Relaxed structures from a DFT study of the Σ51 (551)[1-10] symmetric tilt grain boundary in rock-salt MgO

They can include metastable forms and reference structures, such as a clean host or a free molecule. Learned potentials proposed many of the starting structures, and made any amorphous part.

One form of the boundary (104 Mg and 104 O atoms), relaxed in r2SCAN:
208
Lattice="5.945 0 0 1.4863 10.614 0 1.4861 2.2964 31.2564" pbc="T T T"
O 1.487 0 0
O 4.458 0 0
Mg 2.973 8.542 0.316
Mg 5.944 8.542 0.316
O 2.973 6.459 0.599
O 5.945 6.458 0.599
Mg 2.973 4.37 0.869
Mg 5.945 4.369 0.869
O 2.972 2.28 1.151
O 5.945 2.278 1.153
Mg 2.972 0.2 1.488
Mg 5.945 0.198 1.473
O 1.487 8.746 1.79
O 4.458 8.747 1.8
Mg 1.486 6.678 2.069
Mg 4.459 6.677 2.071
O 1.488 4.587 2.333
O 4.457 4.586 2.332
Mg 1.488 2.475 2.61
Mg 4.458 2.475 2.61
O 1.489 0.394 2.957
O 4.456 0.395 2.957
Mg 2.972 8.959 3.285
Mg 5.946 8.959 3.284
O 5.942 6.902 3.549
O 2.976 6.897 3.554
Mg 2.973 4.805 3.786
Mg 5.945 4.801 3.784
O 2.972 2.677 4.046
O 5.945 2.691 4.047
Mg 5.945 0.573 4.405
Mg 2.973 0.583 4.523
O 1.486 9.145 4.784
O 4.459 9.16 4.837
Mg 1.485 7.136 5.023
Mg 4.46 7.13 5.033
O 4.473 5.045 5.231
O 1.472 5.051 5.231
Mg 1.51 2.835 5.463
Mg 4.435 2.835 5.463
O 1.44 0.77 5.897
O 4.506 0.77 5.897
Mg 2.986 9.393 6.358
Mg 5.93 9.395 6.361
Mg 2.975 5.256 6.635
Mg 5.943 5.271 6.642
O 2.984 7.338 6.578
O 5.933 7.34 6.582
O 5.945 3.009 6.841
O 2.973 3.213 6.796
Mg 5.945 0.925 7.215
O 7.432 9.592 7.937
Mg 1.486 3.376 8.109
Mg 4.459 3.376 8.11
O 1.486 5.347 8.105
O 4.458 5.347 8.113
Mg 1.487 7.431 8.082
Mg 4.459 7.431 8.136
O 4.459 9.593 8.279
Mg 2.973 0.926 8.999
O 2.972 3.012 9.378
O 5.945 3.217 9.423
Mg 2.97 5.271 9.577
Mg 5.947 5.257 9.584
O 2.961 7.341 9.636
O 5.957 7.339 9.64
Mg 2.958 9.396 9.855
Mg 5.958 9.394 9.857
O 1.533 0.772 10.316
O 4.412 0.772 10.316
Mg 1.463 2.839 10.755
Mg 4.483 2.839 10.754
O 1.501 5.047 10.989
O 4.444 5.053 10.989
Mg 1.488 7.131 11.186
Mg 4.457 7.136 11.196
O 4.459 9.146 11.432
O 7.431 9.161 11.379
Mg 7.431 11.2 11.69
Mg 4.459 11.19 11.807
O 2.973 2.695 12.171
O 5.945 2.681 12.172
Mg 2.972 4.804 12.437
Mg 5.945 4.808 12.435
O 2.969 6.903 12.671
O 5.948 6.898 12.666
Mg 2.974 8.96 12.931
Mg 5.944 8.959 12.931
O 2.97 11.012 13.253
O 5.948 11.012 13.253
Mg 1.485 2.483 13.609
Mg 4.46 2.483 13.606
O 1.485 4.589 13.892
O 4.461 4.591 13.89
Mg 1.487 6.676 14.152
Mg 4.458 6.677 14.153
O 4.459 8.745 14.425
O 7.431 8.746 14.415
Mg 4.458 10.817 14.731
Mg 7.432 10.82 14.715
O 2.972 2.288 15.063
O 5.946 2.29 15.064
Mg 2.972 4.375 15.359
Mg 5.945 4.375 15.359
O 2.972 6.454 15.628
O 5.946 6.456 15.628
Mg 2.972 8.535 15.897
Mg 5.945 8.536 15.898
O 2.972 10.62 16.193
O 5.945 10.622 16.193
Mg 1.486 2.09 16.542
Mg 4.459 2.093 16.525
O 1.487 4.164 16.841
O 4.458 4.165 16.831
Mg 4.459 6.234 17.103
Mg 7.431 6.235 17.105
O 4.457 8.32 17.367
O 7.433 8.321 17.365
Mg 7.432 10.428 17.648
Mg 4.457 10.427 17.65
O 2.97 1.898 18.004
O 5.948 1.898 18.004
Mg 2.973 3.951 18.326
Mg 5.944 3.951 18.325
O 2.969 6.013 18.59
O 5.948 6.008 18.585
Mg 2.972 8.103 18.821
Mg 5.945 8.106 18.819
O 2.972 10.229 19.085
O 5.945 10.216 19.086
Mg 4.459 1.72 19.449
Mg 1.486 1.71 19.567
O 4.459 3.764 19.824
O 1.486 3.749 19.877
Mg 4.46 5.774 20.061
Mg 7.43 5.78 20.071
O 4.473 7.857 20.268
O 7.416 7.863 20.267
Mg 4.435 10.071 20.502
Mg 7.455 10.071 20.502
O 4.505 12.138 20.94
O 7.384 12.138 20.94
Mg 2.96 3.517 21.399
Mg 5.959 3.515 21.402
O 2.961 5.572 21.617
O 5.957 5.57 21.62
Mg 5.947 7.639 21.679
Mg 2.97 7.653 21.672
O 2.972 9.694 21.833
O 5.945 9.898 21.879
Mg 5.944 11.984 22.258
O 4.458 3.318 22.977
Mg 4.459 5.479 23.121
O 4.459 7.563 23.143
Mg 4.458 9.534 23.147
Mg 7.431 9.534 23.148
Mg 7.431 5.479 23.174
O 7.431 7.563 23.151
O 1.485 3.318 23.32
Mg 2.972 11.986 24.042
O 2.972 9.902 24.415
O 5.945 9.697 24.461
Mg 2.975 7.639 24.615
Mg 5.943 7.654 24.621
O 2.984 5.57 24.674
O 5.933 5.572 24.678
Mg 2.987 3.515 24.895
Mg 5.932 3.517 24.898
O 4.412 12.141 25.359
O 7.478 12.141 25.359
Mg 4.482 10.075 25.793
Mg 7.407 10.075 25.793
O 4.444 7.866 26.025
O 7.446 7.859 26.025
Mg 4.457 5.781 26.223
Mg 7.432 5.774 26.233
O 4.459 3.751 26.419
O 7.431 3.765 26.473
Mg 5.945 12.327 26.734
Mg 2.972 12.337 26.851
O 2.972 10.22 27.21
O 5.945 10.234 27.211
Mg 2.972 8.109 27.472
Mg 5.945 8.106 27.471
O 2.976 6.009 27.707
O 5.942 6.013 27.702
Mg 2.971 3.951 27.972
Mg 5.946 3.952 27.972
O 4.462 12.516 28.299
O 7.428 12.516 28.299
Mg 4.46 10.435 28.647
Mg 7.43 10.435 28.647
O 4.46 8.325 28.924
O 7.429 8.323 28.924
Mg 4.458 6.234 29.185
Mg 7.432 6.232 29.187
O 4.459 4.164 29.456
O 7.431 4.164 29.466
Mg 2.972 12.713 29.783
Mg 5.945 12.71 29.769
O 2.972 10.632 30.104
O 5.945 10.631 30.105
Mg 2.972 8.541 30.387
Mg 5.945 8.54 30.388
O 2.973 6.452 30.658
O 5.945 6.451 30.657
Mg 2.973 4.368 30.94
Mg 5.944 4.368 30.94

One form of the boundary (106 Mg and 106 O atoms), relaxed in r2SCAN:
212
Lattice="5.945 0 0 -1.4863 10.614 0 -2.9725 -4.1648 31.8113" pbc="T T T"
Mg 1.488 0 0
Mg 4.457 0 0
O -0.002 8.543 0.314
O 2.974 8.543 0.315
Mg 0 6.461 0.6
Mg 2.973 6.459 0.6
O 0 4.369 0.869
O 2.972 4.367 0.87
Mg 0 2.279 1.152
Mg 2.972 2.276 1.152
O 0 0.203 1.49
O 2.972 0.2 1.473
Mg 1.486 8.748 1.791
Mg 4.459 8.747 1.802
O 1.486 6.678 2.068
O 4.459 6.676 2.068
Mg 1.483 4.589 2.332
Mg 4.462 4.587 2.332
O 1.483 2.472 2.612
O 4.462 2.472 2.612
Mg 1.488 0.39 2.956
Mg 4.457 0.39 2.956
O -0.003 8.964 3.282
O 2.976 8.965 3.282
Mg 2.976 6.909 3.549
Mg -0.004 6.902 3.555
O 0 4.8 3.785
O 2.972 4.798 3.779
Mg 2.972 2.69 4.046
Mg 0 2.674 4.058
O 2.972 0.575 4.407
O 0 0.59 4.536
Mg 1.487 9.138 4.775
Mg -1.487 9.162 4.848
O -1.488 7.131 5.026
O 1.487 7.134 5.021
Mg 1.506 5.059 5.231
Mg 4.439 5.055 5.231
O 1.474 2.845 5.458
O 4.471 2.844 5.458
Mg 1.582 0.755 5.913
Mg 4.363 0.754 5.914
O -0.02 9.38 6.371
O 2.992 9.38 6.371
O -0.002 5.276 6.621
O 2.974 5.268 6.635
Mg -0.013 7.334 6.57
Mg 2.984 7.327 6.573
Mg -0.001 3.263 6.802
Mg 2.973 2.985 6.869
O 2.972 0.943 7.333
Mg 2.973 -1.033 7.891
O 1.486 3.357 8.097
O 4.459 3.357 8.099
Mg -1.486 5.33 8.104
Mg 1.486 5.33 8.094
O -1.487 7.427 8.121
O 1.486 7.427 8.078
Mg 0 -1.034 8.308
O 0 0.942 8.864
Mg 0 2.983 9.327
Mg 2.972 3.262 9.394
O 0.002 5.268 9.562
O 2.97 5.276 9.575
Mg 0.012 7.327 9.627
Mg 2.96 7.334 9.63
O 1.506 -1.236 9.83
O 4.439 -1.235 9.83
Mg 1.39 0.752 10.286
Mg 4.554 0.752 10.286
O -1.499 2.844 10.737
O 1.499 2.843 10.737
Mg -1.467 5.06 10.966
Mg 1.466 5.056 10.966
O -1.485 7.134 11.181
O 1.485 7.13 11.174
Mg 0 -1.478 11.428
Mg 2.972 -1.454 11.355
O 2.972 0.587 11.663
O 0 0.573 11.792
Mg 0 2.689 12.149
Mg 2.973 2.672 12.137
O 0 4.799 12.417
O 2.973 4.802 12.411
Mg 2.969 6.903 12.648
Mg 0.004 6.909 12.654
O 1.489 -1.653 12.924
O 4.456 -1.654 12.923
Mg -1.484 0.384 13.244
Mg 1.484 0.385 13.244
O -1.489 2.471 13.58
O 1.489 2.472 13.581
Mg -1.49 4.594 13.861
Mg 1.489 4.593 13.861
O -1.486 6.678 14.141
O 1.486 6.677 14.136
Mg 0 -1.872 14.423
Mg 2.973 -1.872 14.409
O 0 0.193 14.727
O 2.972 0.196 14.706
Mg 0 2.274 15.035
Mg 2.973 2.277 15.034
O -0.001 4.376 15.319
O 2.973 4.378 15.32
Mg 0.001 6.467 15.611
Mg 2.972 6.468 15.611
O -1.486 -2.082 15.906
O 1.486 -2.082 15.906
Mg -1.485 -0.019 16.2
Mg 1.485 -0.018 16.2
O -1.487 2.071 16.491
O 1.487 2.073 16.492
Mg -1.486 4.173 16.778
Mg 1.486 4.175 16.776
O -1.486 6.254 17.105
O 1.486 6.256 17.084
Mg -1.487 8.322 17.402
Mg 1.487 8.321 17.389
O 0 -0.228 17.676
O 2.972 -0.229 17.671
Mg -0.003 1.856 17.95
Mg 2.976 1.856 17.95
O -0.003 3.977 18.231
O 2.975 3.978 18.231
Mg 0.002 6.064 18.567
Mg 2.971 6.065 18.568
O -2.97 8.103 18.888
O -0.003 8.102 18.888
Mg -1.483 -0.454 19.163
Mg 1.483 -0.46 19.157
O -1.486 1.647 19.401
O 1.486 1.65 19.395
Mg -1.486 3.777 19.675
Mg 1.487 3.76 19.662
O 1.486 5.877 20.019
O -1.486 5.862 20.148
Mg 1.486 7.927 20.383
Mg -1.485 7.903 20.457
O 0.001 -0.681 20.637
O 2.972 -0.684 20.631
Mg 0.02 1.393 20.845
Mg 2.953 1.389 20.845
O -0.012 3.606 21.074
O 2.985 3.606 21.074
Mg -3.068 5.697 21.526
Mg 0.096 5.697 21.526
O -2.953 7.684 21.981
O -0.02 7.685 21.982
Mg -1.474 -0.885 22.181
Mg 1.474 -0.878 22.184
O -1.484 1.173 22.236
O 1.484 1.181 22.25
Mg -1.486 3.187 22.417
Mg 1.486 3.466 22.484
O 1.486 5.507 22.947
Mg 1.486 7.483 23.503
O 0 -0.978 23.734
O 2.973 -0.978 23.69
Mg 0 1.119 23.718
Mg 2.972 1.119 23.708
O -2.972 3.092 23.713
O 0 3.092 23.714
Mg 0 -3.132 23.92
O -1.486 5.506 24.478
Mg -1.486 3.464 24.943
Mg 1.487 3.186 25.01
Mg -1.498 -0.878 25.238
Mg 1.499 -0.885 25.242
O -1.488 1.182 25.176
O 1.488 1.173 25.19
O -1.506 -2.931 25.44
O 1.506 -2.931 25.441
Mg -2.877 5.695 25.898
Mg -0.095 5.694 25.898
O -2.985 3.605 26.353
O 0.013 3.604 26.353
Mg -2.953 1.395 26.581
Mg -0.02 1.39 26.581
O -0.001 -0.685 26.791
O 2.974 -0.681 26.785
Mg 0 -2.689 27.036
Mg 2.973 -2.713 26.963
O 1.486 5.86 27.276
O -1.486 5.874 27.404
Mg -1.486 3.759 27.765
Mg 1.486 3.775 27.753
O 1.486 1.649 28.027
O -1.486 1.652 28.033
Mg -1.49 -0.46 28.262
Mg 1.49 -0.453 28.257
O -1.489 -2.516 28.53
O 1.49 -2.514 28.529
Mg -2.97 6.059 28.856
Mg -0.002 6.059 28.855
O -2.975 3.977 29.199
O 0.003 3.977 29.199
Mg -2.976 1.862 29.48
Mg 0.003 1.86 29.479
O -2.972 -0.226 29.743
O 0 -0.229 29.744
Mg -2.973 -2.298 30.01
Mg 0.001 -2.299 30.02
O -1.486 6.249 30.338
O 1.486 6.246 30.322
Mg -1.486 4.173 30.66
Mg 1.486 4.17 30.66
O -1.486 2.083 30.941
O 1.486 2.08 30.943
Mg -1.486 -0.01 31.212
Mg 1.486 -0.011 31.212
O -1.488 -2.094 31.497
O 1.488 -2.094 31.497

One form of the boundary (51 Mg and 51 O atoms), relaxed in r2SCAN:
102
Lattice="2.9725 0 0 1.4863 10.614 0 0 0.4835 30.1634" pbc="T T T"
O 0 0 0
Mg 1.486 8.532 0.33
O 1.486 6.457 0.604
Mg 1.486 4.377 0.868
O 1.486 2.284 1.143
Mg 1.486 0.19 1.461
O 2.973 8.737 1.813
Mg 2.973 6.677 2.085
O 2.973 4.598 2.336
Mg 2.973 2.496 2.596
O 2.973 0.38 2.915
Mg 1.486 8.925 3.326
O 1.486 6.891 3.577
Mg 1.486 4.835 3.798
O 1.486 2.713 4.032
Mg 1.486 0.555 4.35
O 2.973 9.121 4.871
Mg 2.973 7.101 5.103
O 2.973 5.051 5.266
Mg 2.973 2.972 5.436
O 2.973 0.764 5.734
Mg 1.486 9.294 6.506
O 1.486 7.265 6.668
O 1.486 3.174 6.831
Mg 1.486 5.217 6.761
Mg 1.486 1.121 7.036
O 2.973 1.298 8.29
Mg 2.973 3.264 8.279
O 2.973 5.288 8.276
Mg 2.973 7.353 8.266
O 2.973 9.4 8.251
Mg 1.486 1.17 9.548
O 1.486 3.197 9.736
Mg 1.486 5.233 9.791
O 1.486 7.283 9.871
Mg 1.486 9.315 10.017
O 2.973 0.804 10.838
Mg 2.973 3.005 11.137
O 2.973 5.077 11.29
Mg 2.973 7.126 11.439
O 2.973 9.151 11.662
Mg 1.486 0.59 12.211
O 1.486 2.747 12.54
Mg 1.486 4.863 12.762
O 1.486 6.919 12.967
Mg 1.486 8.956 13.207
O 2.973 0.419 13.637
Mg 2.973 2.534 13.982
O 2.973 4.624 14.228
Mg 2.973 6.701 14.458
O 2.973 8.772 14.715
Mg 1.486 0.242 15.082
O 1.486 2.325 15.449
Mg 1.486 4.397 15.705
O 1.486 6.473 15.935
Mg 1.486 8.563 16.181
O 1.486 10.679 16.526
Mg 2.973 2.141 16.956
O 2.973 4.178 17.196
Mg 2.973 6.234 17.401
O 2.973 8.35 17.623
Mg 2.973 10.507 17.953
O 1.486 1.947 18.502
Mg 1.486 3.972 18.725
O 1.486 6.02 18.873
Mg 1.486 8.093 19.027
O 1.486 10.293 19.326
Mg 2.973 1.783 20.146
O 2.973 3.814 20.293
Mg 2.973 5.864 20.372
O 2.973 7.9 20.428
Mg 2.973 9.927 20.615
O 1.486 1.697 21.912
Mg 1.486 3.744 21.898
O 1.486 5.81 21.887
Mg 1.486 7.834 21.884
O 1.486 9.799 21.873
Mg 2.973 9.976 23.128
O 2.973 7.923 23.332
Mg 2.973 5.881 23.403
O 2.973 3.833 23.495
Mg 2.973 1.803 23.657
O 1.486 10.333 24.429
Mg 1.486 8.126 24.727
O 1.486 6.046 24.897
Mg 1.486 3.997 25.061
O 1.486 1.976 25.293
Mg 2.973 10.543 25.814
O 2.973 8.385 26.131
Mg 2.973 6.262 26.365
O 2.973 4.206 26.586
Mg 2.973 2.172 26.837
O 1.486 10.718 27.248
Mg 1.486 8.601 27.567
O 1.486 6.499 27.828
Mg 1.486 4.42 28.078
O 1.486 2.361 28.351
Mg 2.973 10.908 28.702
O 2.973 8.813 29.02
Mg 2.973 6.72 29.296
O 2.973 4.64 29.56
Mg 2.973 2.565 29.834

One form of the boundary (51 Mg and 51 O atoms), relaxed in r2SCAN:
102
Lattice="2.9725 0 0 1.4863 10.614 0 0 0.4779 30.1637" pbc="T T T"
O 0.743 5.307 0
Mg 0.743 3.225 0.33
O 0.743 1.15 0.604
Mg 2.229 9.684 0.868
O 2.229 7.591 1.143
Mg 2.229 5.497 1.461
O 2.229 3.43 1.813
Mg 2.229 1.371 2.086
O 3.716 9.905 2.336
Mg 3.716 7.804 2.596
O 3.716 5.687 2.916
Mg 0.743 3.618 3.326
O 0.743 1.584 3.578
Mg 2.229 10.143 3.799
O 2.229 8.02 4.032
Mg 2.229 5.862 4.349
O 2.229 3.814 4.872
Mg 2.229 1.794 5.104
O 3.716 10.359 5.267
Mg 3.716 8.279 5.436
O 3.716 6.071 5.734
Mg 0.743 3.987 6.507
O 0.743 1.957 6.669
O 2.229 8.481 6.831
Mg 2.229 10.524 6.761
Mg 2.229 6.429 7.035
Mg 2.229 2.045 8.268
O 2.229 4.092 8.255
O 3.716 6.604 8.29
Mg 3.716 8.57 8.279
O 3.716 10.594 8.277
Mg 2.229 6.474 9.547
O 2.229 8.502 9.736
Mg 2.229 10.538 9.792
O 0.743 1.974 9.872
Mg 0.743 4.006 10.019
O 3.716 6.109 10.837
Mg 3.716 8.308 11.136
O 3.716 10.381 11.291
Mg 2.229 1.816 11.44
O 2.229 3.841 11.663
Mg 2.229 5.895 12.211
O 2.229 8.051 12.54
Mg 2.229 10.167 12.763
O 0.743 1.61 12.968
Mg 0.743 3.647 13.208
O 3.716 5.723 13.637
Mg 3.716 7.838 13.982
O 3.716 9.928 14.228
Mg 2.229 1.391 14.459
O 2.229 3.462 14.715
Mg 2.229 5.546 15.082
O 2.229 7.63 15.449
Mg 2.229 9.701 15.705
O 0.743 1.163 15.935
Mg 0.743 3.254 16.182
O 0.743 5.369 16.526
Mg 3.716 7.445 16.956
O 3.716 9.482 17.196
Mg 2.229 0.925 17.401
O 2.229 3.041 17.623
Mg 2.229 5.197 17.953
O 2.229 7.251 18.501
Mg 2.229 9.276 18.724
O 0.743 0.71 18.873
Mg 0.743 2.784 19.027
O 0.743 4.983 19.326
Mg 3.716 7.086 20.145
O 3.716 9.118 20.292
Mg 2.229 0.554 20.372
O 2.229 2.59 20.428
Mg 2.229 4.618 20.616
O 0.743 0.498 21.887
Mg 0.743 2.522 21.884
O 0.743 4.488 21.874
O 2.229 7 21.908
Mg 2.229 9.047 21.896
Mg 2.229 4.663 23.129
O 2.229 2.611 23.332
Mg 2.229 0.568 23.402
O 3.716 9.134 23.494
Mg 3.716 7.105 23.657
O 0.743 5.021 24.43
Mg 0.743 2.813 24.728
O 0.743 0.733 24.897
Mg 2.229 9.298 25.06
O 2.229 7.278 25.292
Mg 2.229 5.23 25.814
O 2.229 3.072 26.132
Mg 2.229 0.949 26.365
O 3.716 9.508 26.586
Mg 3.716 7.474 26.837
O 0.743 5.405 27.248
Mg 0.743 3.288 27.568
O 0.743 1.187 27.828
Mg 2.229 9.721 28.078
O 2.229 7.662 28.351
Mg 2.229 5.595 28.702
O 2.229 3.501 29.021
Mg 2.229 1.408 29.296
O 3.716 9.942 29.56
Mg 3.716 7.867 29.834

One form of the boundary (50 Mg and 50 O atoms), relaxed in r2SCAN:
100
Lattice="2.9725 0 0 1.4863 10.614 0 0 -4.6979 29.5769" pbc="T T T"
Mg 1.486 0 0
O 2.973 8.53 0.37
Mg 2.973 6.459 0.625
O 2.973 4.383 0.853
Mg 2.973 2.293 1.097
O 2.973 0.176 1.443
Mg 1.486 8.713 1.878
O 1.486 6.677 2.117
Mg 1.486 4.622 2.319
O 1.486 2.506 2.538
Mg 1.486 0.348 2.868
O 2.973 8.908 3.426
Mg 2.973 6.883 3.647
O 2.973 4.834 3.791
Mg 2.973 2.764 3.941
O 2.973 0.564 4.237
Mg 1.486 9.07 5.075
O 1.486 7.038 5.217
O 1.486 2.953 5.343
Mg 1.486 4.987 5.293
Mg 1.486 0.933 5.523
O 2.973 1.044 6.782
Mg 2.973 3.01 6.802
O 2.973 5.035 6.807
Mg 2.973 7.101 6.824
O 2.973 9.149 6.849
Mg 1.486 0.848 8.035
O 1.486 2.913 8.246
Mg 1.486 4.958 8.322
O 1.486 7.006 8.419
Mg 1.486 9.033 8.59
O 2.973 0.495 9.342
Mg 2.973 2.705 9.639
O 2.973 4.789 9.813
Mg 2.973 6.839 9.984
O 2.973 8.857 10.222
Mg 1.486 0.287 10.732
O 1.486 2.445 11.042
Mg 1.486 4.572 11.278
O 1.486 6.629 11.507
Mg 1.486 8.66 11.769
O 2.973 0.11 12.169
Mg 2.973 2.226 12.476
O 2.973 4.336 12.736
Mg 2.973 6.42 12.998
O 2.973 8.469 13.288
Mg 1.486 -0.09 13.629
O 1.486 2.012 13.924
Mg 1.486 4.12 14.195
O 1.486 6.204 14.478
Mg 0 -2.349 14.788
O 2.973 -0.288 15.099
Mg 2.973 1.796 15.381
O 2.973 3.904 15.653
Mg 2.973 6.006 15.948
O 1.486 -2.553 16.289
Mg 1.486 -0.504 16.579
O 1.486 1.58 16.841
Mg 1.486 3.69 17.101
O 1.486 5.807 17.408
Mg 2.973 -2.744 17.808
O 2.973 -0.713 18.07
Mg 2.973 1.344 18.299
O 2.973 3.471 18.535
Mg 2.973 5.629 18.845
O 1.486 -2.941 19.355
Mg 1.486 -0.923 19.593
O 1.486 1.127 19.764
Mg 1.486 3.211 19.938
O 1.486 5.421 20.235
Mg 2.973 -3.117 20.987
O 2.973 -1.09 21.158
Mg 2.973 0.958 21.255
O 2.973 3.004 21.33
Mg 2.973 5.069 21.542
O 1.486 -3.233 22.728
Mg 1.486 -1.185 22.753
O 1.486 0.881 22.77
Mg 1.486 2.906 22.775
O 1.486 4.872 22.795
Mg 2.973 4.983 24.054
O 2.973 2.964 24.234
Mg 2.973 0.929 24.284
O 2.973 -1.122 24.36
Mg 2.973 -3.154 24.502
O 1.486 5.352 25.34
Mg 1.486 3.153 25.636
O 1.486 1.082 25.785
Mg 1.486 -0.967 25.93
O 1.486 -2.992 26.151
Mg 2.973 5.568 26.709
O 2.973 3.41 27.039
Mg 2.973 1.295 27.258
O 2.973 -0.761 27.46
Mg 2.973 -2.797 27.699
O 1.486 5.74 28.134
Mg 1.486 3.623 28.48
O 1.486 1.533 28.724
Mg 1.486 -0.543 28.952
O 1.486 -2.614 29.207

One form of the boundary (102 Mg and 102 O atoms), relaxed in r2SCAN:
204
Lattice="5.945 0 0 1.4863 10.614 0 1.5074 -1.8637 31.3101" pbc="T T T"
O 1.486 0.001 0.001
O 4.459 -0.001 -0.001
Mg 2.973 8.535 0.273
Mg 5.944 8.535 0.273
O 2.973 6.452 0.571
O 5.945 6.451 0.572
Mg 2.973 4.364 0.905
Mg 5.944 4.362 0.888
O 2.972 2.287 1.209
O 5.946 2.287 1.203
Mg 2.973 0.218 1.476
Mg 5.945 0.219 1.477
O 1.488 8.751 1.744
O 4.457 8.75 1.743
Mg 1.487 6.646 2.03
Mg 4.459 6.646 2.028
O 1.489 4.558 2.358
O 4.456 4.558 2.359
Mg 1.484 2.503 2.695
Mg 4.461 2.503 2.692
O 1.489 0.437 2.966
O 4.456 0.443 2.96
Mg 2.972 8.962 3.202
Mg 5.947 8.959 3.201
O 2.973 6.849 3.469
O 5.945 6.865 3.475
Mg 5.945 4.734 3.798
Mg 2.972 4.757 3.911
O 2.972 2.7 4.226
O 5.944 2.69 4.206
Mg 2.975 0.666 4.431
Mg 5.944 0.682 4.44
O 4.476 9.204 4.658
O 7.416 9.201 4.657
Mg 1.518 6.995 4.902
Mg 4.429 6.997 4.902
O 1.431 4.934 5.256
O 4.513 4.93 5.258
Mg 1.56 2.966 5.766
Mg 4.384 2.965 5.752
O 1.482 0.885 5.99
O 4.468 0.89 5.985
Mg 2.975 9.408 6.062
Mg 5.948 9.399 6.071
O 2.976 7.391 6.249
O 5.944 7.152 6.327
Mg 5.943 5.118 6.555
Mg 3.002 0.973 7.481
Mg 5.928 0.983 7.472
O 2.968 2.991 7.513
O 5.98 3.271 7.493
O 4.478 9.521 7.547
O 7.422 9.539 7.542
Mg 1.535 7.507 7.588
Mg 4.413 7.471 7.605
O 5.994 7.441 8.93
O 1.477 0.953 9.044
Mg 1.523 2.934 8.975
Mg 4.428 3.277 9.042
O 2.946 7.475 8.956
Mg 2.989 9.521 8.988
Mg 5.944 9.518 8.988
O 4.482 1.006 9.057
O 4.471 5.134 9.885
Mg 4.473 7.131 10.193
Mg 7.438 7.44 10.281
Mg 2.993 0.878 10.542
Mg 5.944 0.889 10.543
O 4.473 9.397 10.457
O 7.436 9.427 10.478
O 2.923 2.958 10.754
O 6.012 2.954 10.77
Mg 3.098 4.928 11.29
Mg 5.841 4.921 11.287
O 2.965 7.017 11.647
O 5.972 7.017 11.646
Mg 3.002 9.212 11.874
Mg 5.936 9.21 11.877
O 1.502 0.669 12.094
O 4.465 0.683 12.091
Mg 1.497 2.709 12.287
Mg 4.472 2.688 12.334
O 1.498 4.768 12.626
O 4.469 4.743 12.761
Mg 4.469 6.871 13.077
Mg 7.442 6.852 13.064
O 4.47 8.96 13.337
O 7.441 8.964 13.333
Mg 5.961 0.446 13.561
Mg 2.978 0.453 13.567
O 2.98 2.517 13.838
O 5.96 2.515 13.839
Mg 2.984 4.563 14.19
Mg 5.955 4.563 14.19
O 2.98 6.644 14.52
O 5.959 6.644 14.52
Mg 2.979 8.748 14.794
Mg 5.959 8.751 14.794
O 1.497 0.222 15.049
O 4.469 0.226 15.049
Mg 1.496 2.295 15.315
Mg 4.47 2.301 15.32
O 1.497 4.375 15.655
O 4.469 4.375 15.655
Mg 4.469 6.449 15.99
Mg 7.442 6.455 15.996
O 4.47 8.524 16.262
O 7.441 8.528 16.261
Mg 2.98 -0.001 16.516
Mg 5.959 0.002 16.516
O 2.98 2.106 16.79
O 5.959 2.106 16.79
Mg 2.984 4.187 17.12
Mg 5.954 4.187 17.12
O 2.979 6.235 17.471
O 5.959 6.233 17.472
Mg 2.978 8.305 17.749
Mg 5.961 8.297 17.743
O 1.498 -0.214 17.977
O 4.469 -0.209 17.973
Mg 1.497 1.899 18.246
Mg 4.469 1.879 18.233
O 4.469 4.007 18.55
O 7.441 3.982 18.684
Mg 7.442 6.041 19.023
Mg 4.467 6.062 18.976
O 4.474 8.067 19.219
O 7.437 8.082 19.216
Mg 3.003 -0.46 19.433
Mg 5.937 -0.461 19.436
O 2.966 1.733 19.664
O 5.973 1.734 19.663
Mg 3.098 3.829 20.023
Mg 5.841 3.822 20.02
O 2.926 5.796 20.54
O 6.016 5.793 20.556
O 1.503 -0.676 20.833
Mg 2.995 7.861 20.767
Mg 5.946 7.872 20.768
O 4.466 -0.647 20.853
Mg 1.501 1.31 21.03
Mg 4.466 1.619 21.117
O 4.468 3.616 21.425
Mg 2.994 -0.767 22.323
Mg 5.949 -0.771 22.322
Mg 4.511 5.474 22.268
Mg 7.415 5.816 22.335
O 4.456 7.744 22.253
O 7.462 7.797 22.266
O 2.945 1.309 22.38
O 5.992 1.275 22.354
Mg 7.404 1.243 23.722
Mg 4.526 1.28 23.705
O 1.517 -0.789 23.768
O 4.46 -0.771 23.763
O 2.959 5.48 23.818
O 5.971 5.76 23.797
Mg 3.011 7.767 23.839
Mg 5.937 7.777 23.829
Mg 2.996 3.633 24.755
O 2.995 1.598 24.983
O 5.963 1.36 25.061
Mg 5.964 -0.658 25.249
Mg 2.991 -0.649 25.24
O 4.47 7.86 25.325
O 7.457 7.866 25.32
Mg 7.379 5.784 25.544
Mg 4.554 5.786 25.558
O 4.426 3.82 26.052
O 7.507 3.817 26.054
Mg 4.51 1.754 26.408
Mg 7.421 1.756 26.409
O 1.523 -0.451 26.653
O 4.462 -0.454 26.652
Mg 2.994 8.068 26.871
Mg 5.964 8.084 26.879
O 5.967 6.05 27.084
O 2.995 6.06 27.104
Mg 5.967 3.994 27.399
Mg 2.993 4.016 27.512
O 2.994 1.885 27.835
O 5.965 1.901 27.841
Mg 2.992 -0.209 28.109
Mg 5.967 -0.212 28.108
O 7.45 8.313 28.344
O 4.482 8.308 28.35
Mg 4.478 6.248 28.618
Mg 7.454 6.248 28.615
O 4.483 4.192 28.951
O 7.45 4.192 28.952
Mg 4.48 2.104 29.282
Mg 7.452 2.104 29.28
O 4.482 0 29.567
O 7.45 -0.001 29.566
Mg 2.994 8.531 29.833
Mg 5.966 8.532 29.834
O 2.993 6.463 30.107
O 5.967 6.463 30.101
Mg 2.994 4.388 30.422
Mg 5.966 4.386 30.405
O 2.994 2.3 30.738
O 5.966 2.298 30.739
Mg 2.994 0.215 31.038
Mg 5.966 0.215 31.038
